Relaxed point defects in AgGaTeS (Cc)

Each is one defect in a periodic cell, named by the atoms that it adds and removes. Nearby atoms may have rearranged, and its site needn't be the most stable one. Unless it was free, the lattice is the bulk crystal's, which may come from another functional.

One interstitial H atom (Ag12Ga12HS12Te12, charge +1), loosely relaxed in r2SCAN+rVV10:
49
Lattice="4.0274 8.545 -5.5661 -4.0274 8.545 5.5661 8.7504 -4.2725 5.5772" pbc="T T T"
Te 4.382 7.441 -4.148
Ag 2.006 7.233 -2.772
Ga 6.577 7.543 -2.759
Ga 2.134 11.867 -2.638
S 2.146 5.153 -1.369
Te 6.635 5.349 -1.393
Te 2.339 9.642 -1.363
S 6.369 9.304 -1.273
S 2.098 13.727 -1.322
Ga 0.258 5.405 -0.116
Ag 4.227 5.691 -0.062
Ag 0.023 1.274 0.021
Ga 8.829 5.229 0.018
Ga 4.515 9.523 0.083
Ga 0.241 13.785 0.053
Te 4.672 3.218 1.266
S -0.092 3.468 1.317
S 8.692 3.414 1.426
Te 0.307 7.482 1.403
Te 8.847 7.47 1.353
S 4.385 7.67 1.446
Te 4.607 11.731 1.422
S 0.129 11.949 1.438
H 1.033 3.565 2.115
Ga 6.815 3.378 2.748
Ag 6.502 -1.346 2.771
Ag 6.495 7.262 2.799
Ga 2.528 7.583 2.781
Ag 2.21 11.474 2.799
Ga -1.737 11.865 2.782
Ga 6.812 11.889 2.821
Ag 2.984 2.879 3.326
Te 6.815 1.142 4.092
S 6.613 5.171 4.192
Te 2.534 5.411 4.232
S 2.362 9.391 4.207
Te -1.669 9.666 4.167
Te 6.836 9.676 4.179
S 6.663 13.716 4.231
Ag 4.473 1.38 5.548
Ag 4.442 9.909 5.545
Ga 4.784 5.25 5.595
Ag 0.137 5.597 5.625
Ag 8.682 5.625 5.568
Ga 0.515 9.477 5.58
Te 4.838 7.47 6.936
S 4.626 3.422 6.996
S 0.373 7.68 7.015
Ag 6.681 2.966 8.387

One interstitial H atom (Ag12Ga12HS12Te12, charge -1), loosely relaxed in r2SCAN+rVV10:
49
Lattice="4.0274 8.545 -5.5661 -4.0274 8.545 5.5661 8.7504 -4.2725 5.5772" pbc="T T T"
Te 4.348 7.415 -4.209
Ga 6.542 7.598 -2.799
Ga 2.305 11.822 -2.774
Te 6.625 5.386 -1.419
S 6.33 9.446 -1.424
Te 2.313 9.627 -1.383
S 2.152 5.178 -1.302
S 2.162 13.602 -1.3
Ga 8.828 5.206 -0.014
Ag 4.275 5.527 0.043
Ga 4.516 9.469 0.014
Ga 0.277 13.726 0.024
Ga 0.287 5.198 0.057
S 8.684 3.347 1.341
Te 8.928 7.45 1.291
Te 4.589 3.102 1.404
S 0.153 3.351 1.446
Te 0.368 7.365 1.449
S 4.351 7.649 1.402
Te 4.596 11.676 1.39
S 0.092 11.949 1.457
Ag 6.505 7.293 2.628
Ga 6.834 3.307 2.722
Ag 6.436 -1.292 2.781
Ag 10.73 2.95 2.803
Ag 2.199 11.483 2.771
Ga 6.801 11.834 2.793
Ga -1.787 11.931 2.822
Ag 2.225 3.2 2.938
Ag -2.045 7.106 2.853
Ga 2.547 7.448 2.881
S 6.688 5.191 3.962
Te -1.677 9.661 4.14
Te 6.867 1.136 4.17
S 2.317 9.389 4.165
Te 6.857 9.619 4.156
S 6.643 13.685 4.171
Te 2.867 5.426 4.395
Ag 4.397 1.345 5.44
Ag 0.345 5.528 5.449
Ag 4.42 9.841 5.455
Ag 8.736 -2.96 5.552
Ag 8.698 5.527 5.618
Ga 0.489 9.472 5.57
Ga 5.561 5.183 6.028
H 6.936 5.114 6.847
S 0.326 7.621 6.946
S 4.628 3.271 7.027
Te 4.803 7.502 6.969

One interstitial H atom (Ag12Ga12HS12Te12, atomic moments summing to 0.7 μB), loosely relaxed in r2SCAN+rVV10:
49
Lattice="4.0274 8.545 -5.5661 -4.0274 8.545 5.5661 8.7504 -4.2725 5.5772" pbc="T T T"
Te 4.341 7.411 -4.182
Ga 6.542 7.594 -2.79
Ag 1.98 7.258 -2.732
Ga 2.284 11.817 -2.738
Te 6.636 5.387 -1.41
S 6.319 9.434 -1.404
S 2.157 5.181 -1.293
Te 2.21 9.634 -1.284
S 2.181 13.618 -1.287
Ga 8.848 5.194 -0.028
Ag 4.282 5.516 0.045
Ga 4.499 9.465 0.021
Ga 0.289 13.741 0.022
Ga 0.287 5.16 0.056
S 8.709 3.339 1.335
Te 8.94 7.441 1.286
Te 4.587 3.096 1.392
S 4.377 7.636 1.406
Te 4.619 11.672 1.387
S 0.149 3.336 1.487
Te 0.371 7.295 1.514
S 0.111 11.94 1.452
Ag 6.543 7.311 2.631
Ga 6.846 3.281 2.679
Ag 6.432 -1.304 2.769
Ag 2.224 11.508 2.781
Ga 6.839 11.844 2.77
Ga -1.747 11.93 2.846
Ag 2.237 3.138 2.925
Ag -2.081 7.123 2.88
Ga 2.603 7.504 2.886
S 6.731 5.184 3.93
Te 6.883 9.629 4.141
Te -1.685 9.656 4.131
Te 6.885 1.126 4.152
S 2.343 9.411 4.178
S 6.672 13.687 4.16
Te 2.859 5.411 4.358
Ag 4.42 1.326 5.445
Ag 0.346 5.532 5.514
Ag 4.459 9.823 5.466
Ag 8.74 -2.977 5.582
Ga 0.491 9.47 5.557
Ga 5.291 5.223 5.783
Ag 8.544 5.437 5.806
H 6.886 5.287 6.603
S 0.327 7.633 6.95
S 4.682 3.306 6.986
Te 4.831 7.51 7.003
